Relaxed crystal structures

Mg23SnW8O48 (P1), relaxed in r2SCANh:
{"group": "P1", "cell": {"a": 10.293, "b": 10.596, "c": 7.545, "alpha": 90.46, "beta": 89.9, "gamma": 90.18}, "sites": [["Sn", "1a", 0.5087, 0.2723, 0.7294], ["W", "1a", 0.4945, 0.5008, 0.4864], ["W", "1a", 0.0011, 0.989, 0.4925], ["W", "1a", 0.5016, 0.9839, 0.491], ["W", "1a", 0.0019, 0.488, 0.4948], ["W", "1a", 0.245, 0.257, 1.0016], ["W", "1a", 0.7569, 0.259, 1.0006], ["W", "1a", 0.2499, 0.7623, 0.9892], ["W", "1a", 0.7532, 0.7588, 0.9933], ["Mg", "1a", -0.0003, 0.0066, 0.9861], ["Mg", "1a", 0.5004, 0.004, 0.99], ["Mg", "1a", -0.0042, 0.5072, 0.9883], ["Mg", "1a", 0.4997, 0.5073, 0.9836], ["Mg", "1a", 0.2473, 0.2444, 0.4882], ["Mg", "1a", 0.7528, 0.2435, 0.4842], ["Mg", "1a", 0.2474, 0.7419, 0.4827], ["Mg", "1a", 0.7506, 0.7425, 0.4829], ["Mg", "1a", 0.2491, 0.0198, 0.713], ["Mg", "1a", 0.7498, 0.0197, 0.7158], ["Mg", "1a", 0.2382, 0.5274, 0.7306], ["Mg", "1a", 0.7489, 0.5209, 0.712], ["Mg", "1a", 0.0053, 0.2718, 0.7296], ["Mg", "1a", 0.0034, 0.772, 0.7199], ["Mg", "1a", 0.5069, 0.7715, 0.728], ["Mg", "1a", 0.2494, 0.4815, 0.2097], ["Mg", "1a", 0.7514, 0.4796, 0.2317], ["Mg", "1a", 0.2561, 0.9771, 0.2278], ["Mg", "1a", 0.7533, 0.9786, 0.2186], ["Mg", "1a", 0.5003, 0.2299, 0.2161], ["Mg", "1a", 0.9984, 0.2248, 0.2185], ["Mg", "1a", 0.4995, 0.7269, 0.2076], ["Mg", "1a", 0.9989, 0.7277, 0.2173], ["O", "1a", 0.3412, 0.07, 0.4531], ["O", "1a", 0.8395, 0.0648, 0.444], ["O", "1a", 0.3357, 0.5721, 0.4241], ["O", "1a", 0.8395, 0.5669, 0.4512], ["O", "1a", 0.3972, 0.3543, 0.0611], ["O", "1a", 0.8986, 0.3584, 0.0797], ["O", "1a", 0.3974, 0.8571, 0.0697], ["O", "1a", 0.8996, 0.8551, 0.0694], ["O", "1a", 0.1476, 0.3946, 0.5772], ["O", "1a", 0.6452, 0.3981, 0.5611], ["O", "1a", 0.1482, 0.8927, 0.5675], ["O", "1a", 0.6453, 0.8882, 0.5752], ["O", "1a", 0.0792, 0.1829, 0.9585], ["O", "1a", 0.6024, 0.1664, 0.9714], ["O", "1a", 0.0895, 0.6794, 0.9439], ["O", "1a", 0.5898, 0.6808, 0.9438], ["O", "1a", 0.4268, 0.3329, 0.4327], ["O", "1a", 0.9296, 0.3274, 0.4365], ["O", "1a", 0.4263, 0.828, 0.4269], ["O", "1a", 0.9281, 0.8256, 0.4349], ["O", "1a", 0.3424, 0.1176, 0.087], ["O", "1a", 0.8488, 0.1166, 0.0918], ["O", "1a", 0.3418, 0.6176, 0.0701], ["O", "1a", 0.8417, 0.6157, 0.0869], ["O", "1a", 0.0881, 0.1329, 0.5838], ["O", "1a", 0.6052, 0.1262, 0.5753], ["O", "1a", 0.0943, 0.6321, 0.5865], ["O", "1a", 0.5947, 0.6368, 0.5755], ["O", "1a", 0.1745, 0.4216, 0.9443], ["O", "1a", 0.6754, 0.4137, 0.9271], ["O", "1a", 0.1771, 0.9222, 0.9308], ["O", "1a", 0.6795, 0.9188, 0.9349], ["O", "1a", 0.0664, 0.03, 0.266], ["O", "1a", 0.5619, 0.0296, 0.265], ["O", "1a", 0.0616, 0.5348, 0.267], ["O", "1a", 0.5623, 0.5387, 0.2551], ["O", "1a", 0.1829, 0.2869, 0.243], ["O", "1a", 0.6865, 0.2917, 0.2399], ["O", "1a", 0.1853, 0.7873, 0.2327], ["O", "1a", 0.6857, 0.7879, 0.2348], ["O", "1a", 0.4286, 0.4866, 0.7249], ["O", "1a", 0.9347, 0.4623, 0.7384], ["O", "1a", 0.4376, 0.9666, 0.7365], ["O", "1a", 0.9354, 0.9607, 0.7361], ["O", "1a", 0.2885, 0.2116, 0.769], ["O", "1a", 0.8138, 0.2154, 0.7675], ["O", "1a", 0.3119, 0.7236, 0.7584], ["O", "1a", 0.8145, 0.7139, 0.7651]]}
